Relaxed structures from a DFT study of the aqueous cleavage of the Si-O bond of Si(OH)3-OSiH3 (a cluster model of SiO2) by HF; 3 further explicit waters

They can include metastable forms and fragments. Learned potentials proposed many of the starting structures.

The reactants' complex (1 F, 13 H, 7 O and 2 Si atoms, singlet), relaxed in B3LYP-D4 in a continuum of water:
23
pbc="F F F"
O 1.062 -0.766 -0.737
Si -0.496 -0.265 -0.97
O -1.377 -0.943 0.213
O -0.585 1.358 -1.036
O -1.052 -0.812 -2.39
Si -1.733 -2.021 -3.274
F -1.499 0.211 2.585
O 0.708 1.021 2.753
O 2.174 -0.98 1.781
O 0.84 2.858 0.742
H 1.74 -0.474 -1.367
H -1.443 -0.519 1.105
H -0.066 1.906 -0.398
H -0.774 -3.143 -3.412
H -2.064 -1.477 -4.61
H -2.966 -2.503 -2.606
H -0.476 0.6 2.684
H 1.294 0.269 2.443
H 0.803 1.73 2.067
H 1.8 -1.004 0.87
H 1.942 -1.835 2.175
H 0.429 3.715 0.943
H 1.739 3.072 0.441

The products' complex (1 F, 13 H, 7 O and 2 Si atoms, singlet), relaxed in B3LYP-D4 in a continuum of water:
23
pbc="F F F"
O -2.101 0.657 -0.685
Si -1.054 1.803 -1.15
O -0.47 2.623 0.128
O 0.077 1.251 -2.175
O 0.353 0.766 1.896
Si -0.787 -0.223 2.593
F -1.848 2.93 -1.985
O 1.183 -1.114 -1.519
O 2.51 -0.442 0.794
O -1.474 -1.858 -1.302
H -1.933 -0.292 -0.948
H -0.124 2.043 0.853
H 0.529 0.388 -1.979
H -2.009 0.596 2.743
H -0.327 -0.685 3.927
H -1.052 -1.408 1.743
H 1.176 0.346 1.532
H 1.783 -1.535 -2.154
H 1.715 -0.957 -0.702
H 2.88 -1.163 1.33
H 3.255 0.159 0.631
H -1.783 -2.142 -2.176
H -0.5 -1.742 -1.398

An intermediate (1 F, 13 H, 7 O and 2 Si atoms, singlet), relaxed in B3LYP-D4 in a continuum of water:
23
pbc="F F F"
O 1.397 0.665 0.054
Si 0.449 -0.725 0.184
O -0.951 -0.712 1.12
O -0.542 -0.216 -1.197
O 0.942 -2.09 -0.636
Si 1.941 -3.347 -0.275
F 1.366 -1.215 1.586
O -1.771 1.908 -1.105
O -2.997 1.105 1.037
O 0.365 3.166 -0.326
H -2.34 1.756 -0.278
H -0.784 -0.95 2.044
H -0.109 -0.339 -2.053
H 3.32 -2.885 0.024
H 1.983 -4.221 -1.474
H 1.432 -4.139 0.872
H -2.93 1.68 1.815
H 0.851 3.632 -1.024
H 2.103 0.706 0.717
H -1.24 0.958 -1.202
H -1.029 2.543 -0.833
H 0.835 2.301 -0.205
H -2.291 0.419 1.155

An intermediate (1 F, 13 H, 7 O and 2 Si atoms, singlet), relaxed in B3LYP-D4 in a continuum of water:
23
pbc="F F F"
O 1.763 -0.283 -0.543
Si 1.071 1.032 -1.313
O 0.045 0.786 -2.597
O 1.163 2.516 -0.57
O -0.453 0.711 -0.26
Si -1.978 0.182 -0.764
F 2.433 1.296 -2.297
O -0.069 0.87 2.208
O -0.424 -1.705 2.821
O 0.543 -2.535 0.418
H 2.669 -0.476 -0.825
H 0.451 0.826 -3.475
H -0.72 1.437 2.65
H -1.863 -1.098 -1.488
H -2.637 1.218 -1.582
H -2.723 -0.015 0.501
H -0.137 -2.07 1.943
H -0.241 -0.059 2.536
H -0.303 0.808 0.778
H 0.956 -1.724 0.035
H -1.362 -1.94 2.9
H -0.112 -2.821 -0.236
H 1.93 3.042 -0.839
